Relaxed structures from a DFT study of an adlayer of Cp on Rh(211)

They can include metastable forms and reference structures, such as a clean host or a free molecule. Learned potentials proposed many of the starting structures, and made any amorphous part.

A slab (C10H10Rh120), relaxed in rev-vdW-DF2 with the first 60 atoms held:
140
Lattice="13.4753 0 0 -2.6951 13.2031 0 0 0 27.5" pbc="T T F"
Rh 6.738 0 6
Rh -0.27 1.32 6
Rh 6.199 2.641 6
Rh -0.808 3.961 6
Rh 5.66 5.281 6
Rh -1.347 6.601 6
Rh 5.121 7.922 6
Rh -1.887 9.242 6
Rh 4.582 10.562 6
Rh -2.426 11.883 6
Rh 2.156 0.44 6.778
Rh 8.624 1.76 6.778
Rh 1.617 3.081 6.778
Rh 8.085 4.401 6.778
Rh 1.078 5.721 6.778
Rh 7.546 7.042 6.778
Rh 0.539 8.362 6.778
Rh 7.007 9.682 6.778
Rh 0 11.002 6.778
Rh 6.468 12.323 6.778
Rh 11.05 0.88 7.556
Rh 4.043 2.2 7.556
Rh 10.511 3.521 7.556
Rh 3.504 4.841 7.556
Rh 9.972 6.161 7.556
Rh 2.965 7.482 7.556
Rh 9.433 8.802 7.556
Rh 2.426 10.122 7.556
Rh 8.894 11.443 7.556
Rh 1.887 12.763 7.556
Rh 0 0 8.334
Rh 6.468 1.32 8.334
Rh -0.539 2.641 8.334
Rh 5.929 3.961 8.334
Rh -1.078 5.281 8.334
Rh 5.39 6.601 8.334
Rh -1.617 7.922 8.334
Rh 4.851 9.242 8.334
Rh -2.156 10.562 8.334
Rh 4.312 11.883 8.334
Rh 8.894 0.44 9.112
Rh 1.887 1.76 9.112
Rh 8.355 3.081 9.112
Rh 1.347 4.401 9.112
Rh 7.816 5.721 9.112
Rh 0.808 7.042 9.112
Rh 7.277 8.362 9.112
Rh 0.27 9.682 9.112
Rh 6.738 11.002 9.112
Rh -0.269 12.323 9.112
Rh 4.312 0.88 9.89
Rh 10.78 2.2 9.89
Rh 3.773 3.521 9.89
Rh 10.241 4.841 9.89
Rh 3.234 6.161 9.89
Rh 9.702 7.482 9.89
Rh 2.695 8.802 9.89
Rh 9.163 10.122 9.89
Rh 2.156 11.443 9.89
Rh 8.624 12.763 9.89
Rh 13.185 1.318 10.653
Rh 6.179 2.642 10.659
Rh 12.648 3.963 10.665
Rh 5.645 5.28 10.664
Rh 12.116 6.599 10.664
Rh 5.107 7.915 10.665
Rh 11.572 9.233 10.665
Rh 4.561 10.556 10.658
Rh 11.029 11.878 10.652
Rh 4.021 13.2 10.652
Rh 2.124 0.433 11.39
Rh 8.589 1.765 11.397
Rh 1.584 3.087 11.396
Rh 8.057 4.409 11.419
Rh 1.061 5.731 11.414
Rh 7.534 7.025 11.413
Rh 0.526 8.345 11.413
Rh 6.989 9.666 11.39
Rh -0.029 10.984 11.396
Rh 6.436 12.315 11.39
Rh 11.04 0.889 12.174
Rh 4.035 2.209 12.175
Rh 10.507 3.541 12.197
Rh 3.503 4.862 12.198
Rh 9.975 6.161 12.192
Rh 2.969 7.482 12.194
Rh 9.441 8.783 12.2
Rh 2.43 10.103 12.196
Rh 8.891 11.433 12.174
Rh 1.882 12.753 12.173
Rh 13.467 0.001 13.035
Rh 6.457 1.315 13.033
Rh 12.927 2.64 13.035
Rh 5.923 3.968 13.043
Rh -1.073 5.289 13.037
Rh 5.396 6.612 13.037
Rh -1.609 7.921 13.036
Rh 4.852 9.246 13.032
Rh 11.31 10.566 13.033
Rh 4.306 11.88 13.037
Rh 8.872 0.426 13.689
Rh 1.866 1.746 13.689
Rh 8.337 3.044 13.679
Rh 1.334 4.365 13.68
Rh 7.253 8.393 13.679
Rh 0.242 9.711 13.681
Rh 6.715 11.01 13.69
Rh -0.295 12.33 13.688
Rh 7.765 5.714 13.826
Rh 0.758 7.033 13.83
Rh 4.25 0.868 14.406
Rh 10.726 2.153 14.406
Rh 3.719 3.473 14.409
Rh 9.099 10.146 14.409
Rh 2.089 11.465 14.407
Rh 8.563 12.751 14.407
Rh 10.181 4.803 14.471
Rh 3.175 6.123 14.474
Rh 9.636 7.491 14.474
Rh 2.627 8.812 14.469
C 7.9 5.739 15.992
C 0.893 7.063 15.994
C 8.966 4.751 16.273
H 6.86 5.529 16.265
C 1.96 6.077 16.277
H -0.146 6.853 16.271
C 8.503 7.06 16.277
C 1.494 8.386 16.275
H 8.748 3.722 16.561
H 1.745 5.048 16.568
C 10.183 5.449 16.575
C 3.176 6.779 16.575
C 9.896 6.884 16.576
H 7.907 7.926 16.569
C 2.887 8.212 16.572
H 0.897 9.252 16.565
H 3.533 8.953 17.045
H 11.058 5.013 17.056
H 4.053 6.348 17.059
H 10.537 7.622 17.057

A slab (C10H10Rh120), relaxed in rev-vdW-DF2 with the first 60 atoms held:
140
Lattice="13.4753 0 0 -2.6951 13.2031 0 0 0 27.5" pbc="T T F"
Rh 6.738 0 6
Rh -0.27 1.32 6
Rh 6.199 2.641 6
Rh -0.808 3.961 6
Rh 5.66 5.281 6
Rh -1.347 6.601 6
Rh 5.121 7.922 6
Rh -1.887 9.242 6
Rh 4.582 10.562 6
Rh -2.426 11.883 6
Rh 2.156 0.44 6.778
Rh 8.624 1.76 6.778
Rh 1.617 3.081 6.778
Rh 8.085 4.401 6.778
Rh 1.078 5.721 6.778
Rh 7.546 7.042 6.778
Rh 0.539 8.362 6.778
Rh 7.007 9.682 6.778
Rh 0 11.002 6.778
Rh 6.468 12.323 6.778
Rh 11.05 0.88 7.556
Rh 4.043 2.2 7.556
Rh 10.511 3.521 7.556
Rh 3.504 4.841 7.556
Rh 9.972 6.161 7.556
Rh 2.965 7.482 7.556
Rh 9.433 8.802 7.556
Rh 2.426 10.122 7.556
Rh 8.894 11.443 7.556
Rh 1.887 12.763 7.556
Rh 0 0 8.334
Rh 6.468 1.32 8.334
Rh -0.539 2.641 8.334
Rh 5.929 3.961 8.334
Rh -1.078 5.281 8.334
Rh 5.39 6.601 8.334
Rh -1.617 7.922 8.334
Rh 4.851 9.242 8.334
Rh -2.156 10.562 8.334
Rh 4.312 11.883 8.334
Rh 8.894 0.44 9.112
Rh 1.887 1.76 9.112
Rh 8.355 3.081 9.112
Rh 1.347 4.401 9.112
Rh 7.816 5.721 9.112
Rh 0.808 7.042 9.112
Rh 7.277 8.362 9.112
Rh 0.27 9.682 9.112
Rh 6.738 11.002 9.112
Rh -0.269 12.323 9.112
Rh 4.312 0.88 9.89
Rh 10.78 2.2 9.89
Rh 3.773 3.521 9.89
Rh 10.241 4.841 9.89
Rh 3.234 6.161 9.89
Rh 9.702 7.482 9.89
Rh 2.695 8.802 9.89
Rh 9.163 10.122 9.89
Rh 2.156 11.443 9.89
Rh 8.624 12.763 9.89
Rh 13.188 1.318 10.66
Rh 6.182 2.634 10.659
Rh 12.647 3.96 10.665
Rh 5.64 5.279 10.659
Rh 12.112 6.599 10.657
Rh 5.103 7.92 10.66
Rh 11.572 9.235 10.659
Rh 4.562 10.561 10.665
Rh 11.03 11.88 10.659
Rh 4.027 13.2 10.657
Rh 2.136 0.435 11.385
Rh 8.599 1.742 11.419
Rh 1.593 3.087 11.391
Rh 8.057 4.385 11.396
Rh 1.047 5.727 11.42
Rh 7.526 7.037 11.385
Rh 0.514 8.344 11.419
Rh 6.983 9.689 11.391
Rh -0.028 10.986 11.396
Rh 6.438 12.329 11.42
Rh 11.047 0.88 12.189
Rh 4.039 2.211 12.177
Rh 10.515 3.5 12.197
Rh 3.499 4.862 12.196
Rh 9.972 6.151 12.176
Rh 2.962 7.481 12.189
Rh 9.429 8.812 12.177
Rh 2.43 10.102 12.197
Rh 8.889 11.464 12.196
Rh 1.886 12.753 12.176
Rh 0.002 0.009 13.036
Rh 6.461 1.321 13.038
Rh 12.937 2.63 13.034
Rh 5.918 3.974 13.034
Rh 12.391 5.278 13.041
Rh 5.393 6.61 13.036
Rh 11.852 7.922 13.038
Rh 4.852 9.232 13.034
Rh 11.308 10.575 13.034
Rh 4.306 11.88 13.041
Rh 1.871 1.748 13.69
Rh 8.323 3.11 13.679
Rh 1.332 4.362 13.68
Rh 7.793 5.73 13.69
Rh 7.261 8.349 13.69
Rh 0.238 9.712 13.679
Rh 6.722 10.964 13.68
Rh -0.292 12.331 13.69
Rh 8.838 0.429 13.818
Rh 0.753 7.031 13.818
Rh 4.252 0.868 14.41
Rh 3.722 3.474 14.409
Rh 10.173 4.863 14.41
Rh 9.642 7.469 14.41
Rh 9.112 10.076 14.409
Rh 2.087 11.464 14.41
Rh 10.706 2.208 14.468
Rh 3.17 6.125 14.468
Rh 2.621 8.809 14.468
Rh 8.56 12.726 14.468
C 8.96 0.452 15.983
C 0.875 7.053 15.983
H 7.92 0.239 16.253
C 9.557 1.777 16.267
C 1.946 6.072 16.268
H -0.165 6.839 16.253
C 1.471 8.378 16.266
C 7.336 12.673 16.267
C 11.244 0.175 16.57
C 10.949 1.607 16.57
H 8.955 2.64 16.554
H 1.734 5.041 16.555
C 3.159 6.777 16.57
C 2.863 8.209 16.57
H 0.868 9.241 16.553
H 7.123 11.642 16.554
H 4.041 6.35 17.048
H 9.43 12.95 17.048
H 11.59 2.347 17.05
H 3.503 8.95 17.05

A slab (C10H10Rh120), relaxed in rev-vdW-DF2 with the first 60 atoms held:
140
Lattice="13.4753 0 0 -2.6951 13.2031 0 0 0 27.5" pbc="T T F"
Rh 6.738 0 6
Rh -0.27 1.32 6
Rh 6.199 2.641 6
Rh -0.808 3.961 6
Rh 5.66 5.281 6
Rh -1.347 6.601 6
Rh 5.121 7.922 6
Rh -1.887 9.242 6
Rh 4.582 10.562 6
Rh -2.426 11.883 6
Rh 2.156 0.44 6.778
Rh 8.624 1.76 6.778
Rh 1.617 3.081 6.778
Rh 8.085 4.401 6.778
Rh 1.078 5.721 6.778
Rh 7.546 7.042 6.778
Rh 0.539 8.362 6.778
Rh 7.007 9.682 6.778
Rh 0 11.002 6.778
Rh 6.468 12.323 6.778
Rh 11.05 0.88 7.556
Rh 4.043 2.2 7.556
Rh 10.511 3.521 7.556
Rh 3.504 4.841 7.556
Rh 9.972 6.161 7.556
Rh 2.965 7.482 7.556
Rh 9.433 8.802 7.556
Rh 2.426 10.122 7.556
Rh 8.894 11.443 7.556
Rh 1.887 12.763 7.556
Rh 0 0 8.334
Rh 6.468 1.32 8.334
Rh -0.539 2.641 8.334
Rh 5.929 3.961 8.334
Rh -1.078 5.281 8.334
Rh 5.39 6.601 8.334
Rh -1.617 7.922 8.334
Rh 4.851 9.242 8.334
Rh -2.156 10.562 8.334
Rh 4.312 11.883 8.334
Rh 8.894 0.44 9.112
Rh 1.887 1.76 9.112
Rh 8.355 3.081 9.112
Rh 1.347 4.401 9.112
Rh 7.816 5.721 9.112
Rh 0.808 7.042 9.112
Rh 7.277 8.362 9.112
Rh 0.27 9.682 9.112
Rh 6.738 11.002 9.112
Rh -0.269 12.323 9.112
Rh 4.312 0.88 9.89
Rh 10.78 2.2 9.89
Rh 3.773 3.521 9.89
Rh 10.241 4.841 9.89
Rh 3.234 6.161 9.89
Rh 9.702 7.482 9.89
Rh 2.695 8.802 9.89
Rh 9.163 10.122 9.89
Rh 2.156 11.443 9.89
Rh 8.624 12.763 9.89
Rh 13.189 1.312 10.658
Rh 6.178 2.636 10.659
Rh 12.647 3.957 10.652
Rh 5.64 5.282 10.659
Rh 12.107 6.6 10.659
Rh 5.106 7.92 10.657
Rh 11.573 9.244 10.666
Rh 4.566 10.556 10.665
Rh 11.034 11.878 10.664
Rh 4.026 13.2 10.659
Rh 2.132 0.42 11.419
Rh 8.603 1.755 11.384
Rh 1.588 3.063 11.397
Rh 8.051 4.405 11.397
Rh 1.047 5.716 11.39
Rh 7.516 7.049 11.42
Rh 0.517 8.369 11.391
Rh 6.985 9.665 11.419
Rh -0.02 11.012 11.414
Rh 6.452 12.307 11.391
Rh 11.051 0.871 12.177
Rh 4.045 2.181 12.194
Rh 10.504 3.53 12.175
Rh 3.501 4.831 12.175
Rh 9.966 6.181 12.195
Rh 2.961 7.491 12.177
Rh 9.434 8.802 12.191
Rh 2.426 10.145 12.199
Rh 8.902 11.423 12.199
Rh 1.887 12.764 12.189
Rh 6.474 1.319 13.035
Rh 12.924 2.648 13.032
Rh 5.921 3.951 13.035
Rh 12.391 5.287 13.038
Rh 5.382 6.604 13.04
Rh -1.617 7.923 13.034
Rh 4.847 9.248 13.041
Rh -2.148 10.559 13.039
Rh 4.311 11.898 13.033
Rh 10.778 13.199 13.042
Rh 8.876 0.449 13.69
Rh 1.855 1.788 13.68
Rh 8.337 3.066 13.69
Rh 1.323 4.408 13.689
Rh 7.798 5.683 13.679
Rh 0.791 7.029 13.691
Rh 0.26 9.648 13.68
Rh 6.71 11.033 13.68
Rh 7.225 8.352 13.819
Rh -0.319 12.312 13.829
Rh 10.723 2.189 14.408
Rh 3.705 3.543 14.406
Rh 10.189 4.794 14.407
Rh 3.172 6.149 14.409
Rh 2.644 8.755 14.411
Rh 8.559 12.785 14.411
Rh 4.245 0.891 14.465
Rh 9.64 7.444 14.467
Rh 9.092 10.132 14.473
Rh 2.099 11.407 14.47
C 7.351 8.371 15.985
C -0.178 12.348 15.995
C 3.116 0.469 16.274
C 8.42 7.387 16.268
H 6.312 8.157 16.257
C 7.949 9.694 16.271
C 0.892 11.365 16.279
H -1.217 12.138 16.273
C 4.51 0.299 16.568
H 2.517 1.333 16.565
H 8.206 6.357 16.555
C 9.634 8.09 16.571
C 9.341 9.522 16.573
H 0.681 10.336 16.572
H 7.349 10.558 16.562
C 2.108 12.07 16.571
H 5.156 1.042 17.036
H 10.515 7.659 17.049
H 2.992 11.642 17.044
H 9.979 10.26 17.061

A slab (C10H10Rh120), relaxed in rev-vdW-DF2 with the first 60 atoms held:
140
Lattice="13.4753 0 0 -2.6951 13.2031 0 0 0 27.5" pbc="T T F"
Rh 6.738 0 6
Rh -0.27 1.32 6
Rh 6.199 2.641 6
Rh -0.808 3.961 6
Rh 5.66 5.281 6
Rh -1.347 6.601 6
Rh 5.121 7.922 6
Rh -1.887 9.242 6
Rh 4.582 10.562 6
Rh -2.426 11.883 6
Rh 2.156 0.44 6.778
Rh 8.624 1.76 6.778
Rh 1.617 3.081 6.778
Rh 8.085 4.401 6.778
Rh 1.078 5.721 6.778
Rh 7.546 7.042 6.778
Rh 0.539 8.362 6.778
Rh 7.007 9.682 6.778
Rh 0 11.002 6.778
Rh 6.468 12.323 6.778
Rh 11.05 0.88 7.556
Rh 4.043 2.2 7.556
Rh 10.511 3.521 7.556
Rh 3.504 4.841 7.556
Rh 9.972 6.161 7.556
Rh 2.965 7.482 7.556
Rh 9.433 8.802 7.556
Rh 2.426 10.122 7.556
Rh 8.894 11.443 7.556
Rh 1.887 12.763 7.556
Rh 0 0 8.334
Rh 6.468 1.32 8.334
Rh -0.539 2.641 8.334
Rh 5.929 3.961 8.334
Rh -1.078 5.281 8.334
Rh 5.39 6.601 8.334
Rh -1.617 7.922 8.334
Rh 4.851 9.242 8.334
Rh -2.156 10.562 8.334
Rh 4.312 11.883 8.334
Rh 8.894 0.44 9.112
Rh 1.887 1.76 9.112
Rh 8.355 3.081 9.112
Rh 1.347 4.401 9.112
Rh 7.816 5.721 9.112
Rh 0.808 7.042 9.112
Rh 7.277 8.362 9.112
Rh 0.27 9.682 9.112
Rh 6.738 11.002 9.112
Rh -0.269 12.323 9.112
Rh 4.312 0.88 9.89
Rh 10.78 2.2 9.89
Rh 3.773 3.521 9.89
Rh 10.241 4.841 9.89
Rh 3.234 6.161 9.89
Rh 9.702 7.482 9.89
Rh 2.695 8.802 9.89
Rh 9.163 10.122 9.89
Rh 2.156 11.443 9.89
Rh 8.624 12.763 9.89
Rh 13.184 1.317 10.652
Rh 6.177 2.638 10.652
Rh 12.646 3.963 10.658
Rh 5.641 5.283 10.665
Rh 12.113 6.6 10.662
Rh 5.11 7.92 10.663
Rh 11.581 9.236 10.66
Rh 4.564 10.553 10.664
Rh 11.029 11.877 10.655
Rh 4.022 13.198 10.651
Rh 2.124 0.433 11.39
Rh 8.591 1.754 11.388
Rh 1.582 3.085 11.396
Rh 8.053 4.407 11.397
Rh 1.049 5.728 11.419
Rh 7.528 7.056 11.423
Rh 0.525 8.344 11.416
Rh 6.995 9.66 11.422
Rh -0.021 10.987 11.394
Rh 6.44 12.305 11.397
Rh 11.045 0.871 12.174
Rh 4.034 2.209 12.174
Rh 10.504 3.53 12.176
Rh 3.499 4.862 12.198
Rh 9.966 6.188 12.203
Rh 2.967 7.481 12.193
Rh 9.44 8.803 12.186
Rh 2.433 10.102 12.201
Rh 8.894 11.419 12.196
Rh 1.885 12.753 12.175
Rh 6.46 1.321 13.035
Rh 12.925 2.635 13.032
Rh 5.919 3.957 13.034
Rh 12.39 5.287 13.042
Rh 5.39 6.607 13.026
Rh -1.614 7.933 13.037
Rh 4.854 9.241 13.026
Rh -2.156 10.565 13.026
Rh 4.303 11.887 13.034
Rh 10.773 13.201 13.037
Rh 8.868 0.445 13.688
Rh 1.865 1.745 13.689
Rh 8.334 3.066 13.688
Rh 1.33 4.363 13.679
Rh 7.8 5.681 13.677
Rh 0.244 9.713 13.681
Rh 6.709 11.033 13.679
Rh -0.291 12.331 13.691
Rh 0.757 7.032 13.822
Rh 7.226 8.352 13.884
Rh 4.251 0.869 14.408
Rh 10.718 2.187 14.408
Rh 3.719 3.473 14.407
Rh 10.187 4.79 14.411
Rh 9.136 10.147 14.449
Rh 2.092 11.465 14.409
Rh 8.556 12.787 14.408
Rh 3.172 6.122 14.474
Rh 9.676 7.441 14.463
Rh 2.626 8.81 14.476
C 0.88 7.055 15.985
C 7.25 7.627 15.995
C 7.013 9.038 16.003
H 6.476 6.866 16.112
H 6.034 9.502 16.126
C 1.945 6.068 16.27
H -0.161 6.844 16.254
C 8.67 7.392 16.327
C 1.481 8.377 16.273
C 8.279 9.723 16.328
C 9.288 8.69 16.499
H 1.728 5.039 16.557
C 3.16 6.767 16.578
C 2.872 8.202 16.578
H 0.883 9.242 16.562
H 8.998 6.492 16.852
H 8.296 10.664 16.885
H 10.244 8.854 16.993
H 4.029 6.332 17.073
H 3.506 8.939 17.072

A slab (C15H15Rh120), relaxed in rev-vdW-DF2 with the first 60 atoms held:
150
Lattice="13.4753 0 0 -2.6951 13.2031 0 0 0 27.5" pbc="T T F"
Rh 6.738 0 6
Rh -0.27 1.32 6
Rh 6.199 2.641 6
Rh -0.808 3.961 6
Rh 5.66 5.281 6
Rh -1.347 6.601 6
Rh 5.121 7.922 6
Rh -1.887 9.242 6
Rh 4.582 10.562 6
Rh -2.426 11.883 6
Rh 2.156 0.44 6.778
Rh 8.624 1.76 6.778
Rh 1.617 3.081 6.778
Rh 8.085 4.401 6.778
Rh 1.078 5.721 6.778
Rh 7.546 7.042 6.778
Rh 0.539 8.362 6.778
Rh 7.007 9.682 6.778
Rh 0 11.002 6.778
Rh 6.468 12.323 6.778
Rh 11.05 0.88 7.556
Rh 4.043 2.2 7.556
Rh 10.511 3.521 7.556
Rh 3.504 4.841 7.556
Rh 9.972 6.161 7.556
Rh 2.965 7.482 7.556
Rh 9.433 8.802 7.556
Rh 2.426 10.122 7.556
Rh 8.894 11.443 7.556
Rh 1.887 12.763 7.556
Rh 0 0 8.334
Rh 6.468 1.32 8.334
Rh -0.539 2.641 8.334
Rh 5.929 3.961 8.334
Rh -1.078 5.281 8.334
Rh 5.39 6.601 8.334
Rh -1.617 7.922 8.334
Rh 4.851 9.242 8.334
Rh -2.156 10.562 8.334
Rh 4.312 11.883 8.334
Rh 8.894 0.44 9.112
Rh 1.887 1.76 9.112
Rh 8.355 3.081 9.112
Rh 1.347 4.401 9.112
Rh 7.816 5.721 9.112
Rh 0.808 7.042 9.112
Rh 7.277 8.362 9.112
Rh 0.27 9.682 9.112
Rh 6.738 11.002 9.112
Rh -0.269 12.323 9.112
Rh 4.312 0.88 9.89
Rh 10.78 2.2 9.89
Rh 3.773 3.521 9.89
Rh 10.241 4.841 9.89
Rh 3.234 6.161 9.89
Rh 9.702 7.482 9.89
Rh 2.695 8.802 9.89
Rh 9.163 10.122 9.89
Rh 2.156 11.443 9.89
Rh 8.624 12.763 9.89
Rh 13.2 1.321 10.638
Rh 11.031 11.879 10.647
Rh 6.178 2.64 10.674
Rh 12.65 3.963 10.659
Rh 5.644 5.279 10.659
Rh 12.118 6.599 10.66
Rh 5.106 7.915 10.662
Rh 11.572 9.234 10.662
Rh 4.558 10.56 10.673
Rh 4.022 13.201 10.688
Rh 2.128 0.436 11.395
Rh 8.581 1.761 11.403
Rh 1.587 3.085 11.396
Rh 8.054 4.404 11.414
Rh 1.063 5.732 11.41
Rh 7.531 7.022 11.41
Rh 0.529 8.348 11.414
Rh 6.985 9.669 11.385
Rh -0.024 10.983 11.399
Rh 6.426 12.315 11.397
Rh 11.03 0.889 12.162
Rh 4.048 2.208 12.18
Rh 10.505 3.54 12.189
Rh 3.502 4.861 12.195
Rh 9.971 6.161 12.185
Rh 2.969 7.481 12.192
Rh 9.436 8.777 12.192
Rh 2.442 10.106 12.205
Rh 8.886 11.435 12.166
Rh 1.89 12.756 12.169
Rh 13.451 0.007 13.019
Rh 12.913 2.643 13.017
Rh 5.921 3.978 13.037
Rh -1.073 5.287 13.029
Rh 5.396 6.608 13.042
Rh 11.854 7.907 13.025
Rh 4.858 9.235 13.024
Rh 11.3 10.556 13.023
Rh 6.444 1.336 13.24
Rh 4.306 11.847 13.253
Rh 8.884 0.429 13.723
Rh 1.826 1.755 13.693
Rh 8.367 3.081 13.673
Rh 1.32 4.365 13.675
Rh 7.257 8.381 13.679
Rh 0.208 9.685 13.683
Rh 6.758 10.982 13.685
Rh -0.356 12.317 13.685
Rh 7.768 5.718 13.835
Rh 0.744 7.027 13.828
Rh 4.158 0.84 14.421
Rh 10.765 2.164 14.403
Rh 3.693 3.489 14.404
Rh 9.121 10.139 14.405
Rh 1.989 11.452 14.418
Rh 8.602 12.756 14.403
Rh 10.201 4.819 14.469
Rh 3.165 6.12 14.47
Rh 9.641 7.495 14.472
Rh 2.619 8.79 14.463
C 7.822 0.222 15.483
C 6.701 1.201 15.469
C 4.476 12.087 15.476
H 6.875 2.229 15.805
H 5.042 11.214 15.82
C 5.493 0.509 15.977
C 7.926 5.734 16
C 0.887 7.052 15.991
C 3.092 12.258 15.978
H 8.632 0.386 16.22
C 9.005 4.757 16.277
H 6.89 5.517 16.284
C 1.957 6.069 16.275
H -0.151 6.841 16.271
C 8.519 7.061 16.281
C 1.487 8.378 16.267
H 8.804 3.728 16.577
H 1.744 5.04 16.567
C 10.217 5.468 16.571
C 3.172 6.773 16.572
C 9.915 6.899 16.573
H 7.917 7.923 16.571
C 2.881 8.206 16.565
H 0.886 9.242 16.556
H 4.928 0.952 16.811
H 2.742 11.637 16.818
H 11.1 5.04 17.047
H 10.552 7.645 17.049
H 3.524 8.944 17.047
H 4.05 6.344 17.056

A slab (C15H15Rh120), relaxed in rev-vdW-DF2 with the first 60 atoms held:
150
Lattice="13.4753 0 0 -2.6951 13.2031 0 0 0 27.5" pbc="T T F"
Rh 6.738 0 6
Rh -0.27 1.32 6
Rh 6.199 2.641 6
Rh -0.808 3.961 6
Rh 5.66 5.281 6
Rh -1.347 6.601 6
Rh 5.121 7.922 6
Rh -1.887 9.242 6
Rh 4.582 10.562 6
Rh -2.426 11.883 6
Rh 2.156 0.44 6.778
Rh 8.624 1.76 6.778
Rh 1.617 3.081 6.778
Rh 8.085 4.401 6.778
Rh 1.078 5.721 6.778
Rh 7.546 7.042 6.778
Rh 0.539 8.362 6.778
Rh 7.007 9.682 6.778
Rh 0 11.002 6.778
Rh 6.468 12.323 6.778
Rh 11.05 0.88 7.556
Rh 4.043 2.2 7.556
Rh 10.511 3.521 7.556
Rh 3.504 4.841 7.556
Rh 9.972 6.161 7.556
Rh 2.965 7.482 7.556
Rh 9.433 8.802 7.556
Rh 2.426 10.122 7.556
Rh 8.894 11.443 7.556
Rh 1.887 12.763 7.556
Rh 0 0 8.334
Rh 6.468 1.32 8.334
Rh -0.539 2.641 8.334
Rh 5.929 3.961 8.334
Rh -1.078 5.281 8.334
Rh 5.39 6.601 8.334
Rh -1.617 7.922 8.334
Rh 4.851 9.242 8.334
Rh -2.156 10.562 8.334
Rh 4.312 11.883 8.334
Rh 8.894 0.44 9.112
Rh 1.887 1.76 9.112
Rh 8.355 3.081 9.112
Rh 1.347 4.401 9.112
Rh 7.816 5.721 9.112
Rh 0.808 7.042 9.112
Rh 7.277 8.362 9.112
Rh 0.27 9.682 9.112
Rh 6.738 11.002 9.112
Rh -0.269 12.323 9.112
Rh 4.312 0.88 9.89
Rh 10.78 2.2 9.89
Rh 3.773 3.521 9.89
Rh 10.241 4.841 9.89
Rh 3.234 6.161 9.89
Rh 9.702 7.482 9.89
Rh 2.695 8.802 9.89
Rh 9.163 10.122 9.89
Rh 2.156 11.443 9.89
Rh 8.624 12.763 9.89
Rh 13.191 1.318 10.654
Rh 6.183 2.633 10.655
Rh 12.644 3.956 10.657
Rh 5.641 5.282 10.654
Rh 12.107 6.603 10.664
Rh 5.107 7.923 10.661
Rh 11.576 9.241 10.664
Rh 4.572 10.56 10.669
Rh 11.033 11.874 10.668
Rh 4.029 13.198 10.66
Rh 2.133 0.422 11.396
Rh 8.604 1.73 11.426
Rh 1.592 3.076 11.388
Rh 8.055 4.394 11.398
Rh 1.044 5.726 11.397
Rh 7.519 7.052 11.413
Rh 0.522 8.371 11.414
Rh 6.999 9.679 11.418
Rh -0.013 10.985 11.413
Rh 6.453 12.326 11.427
Rh 11.05 0.877 12.183
Rh 4.039 2.189 12.175
Rh 10.508 3.503 12.191
Rh 3.494 4.849 12.173
Rh 9.972 6.173 12.192
Rh 2.962 7.504 12.198
Rh 9.435 8.806 12.192
Rh 2.431 10.124 12.196
Rh 8.899 11.441 12.22
Rh 1.893 12.742 12.197
Rh -0.003 0.009 13.026
Rh 6.454 1.315 13.024
Rh -0.539 2.634 13.036
Rh 5.905 3.96 13.026
Rh 12.39 5.275 13.034
Rh 5.375 6.606 13.037
Rh -1.611 7.929 13.033
Rh 4.853 9.245 13.033
Rh -2.153 10.564 13.039
Rh 4.308 11.883 13.027
Rh 1.864 1.768 13.691
Rh 8.311 3.102 13.666
Rh 1.329 4.386 13.691
Rh 7.786 5.69 13.67
Rh 0.795 7.005 13.68
Rh 6.714 11.001 13.668
Rh -0.296 12.351 13.681
Rh 7.218 8.328 13.818
Rh 0.219 9.672 13.827
Rh 8.832 0.442 13.898
Rh 4.244 0.902 14.41
Rh 3.714 3.508 14.409
Rh 10.18 4.831 14.394
Rh 3.181 6.113 14.41
Rh 8.616 12.776 14.444
Rh 10.726 2.235 14.467
Rh 9.646 7.438 14.465
Rh 2.639 8.764 14.475
Rh 9.088 10.092 14.477
Rh 2.088 11.455 14.477
C 8.521 1.145 15.989
C 7.356 8.268 15.978
C 0.352 9.697 15.99
C 6.311 13.002 16.033
H 7.475 1.432 16.103
H 5.673 12.129 16.183
C 9.647 2.045 16.313
C 8.457 7.321 16.269
H 6.324 8.021 16.251
C 1.424 8.715 16.275
H -0.687 9.481 16.264
C 7.909 9.608 16.254
C 0.946 11.022 16.275
C 7.755 13.027 16.348
C 10.816 1.231 16.51
H 7.268 10.44 16.538
H 8.276 6.285 16.559
H 1.213 7.685 16.566
C 9.644 8.066 16.576
C 2.636 9.422 16.578
C 9.304 9.49 16.574
C 2.339 10.855 16.578
H 0.343 11.884 16.564
H 9.495 3.03 16.757
H 11.727 1.556 17.011
H 8.221 12.257 16.971
H 10.537 7.664 17.056
H 3.512 8.994 17.065
H 9.91 10.248 17.072
H 2.97 11.596 17.069
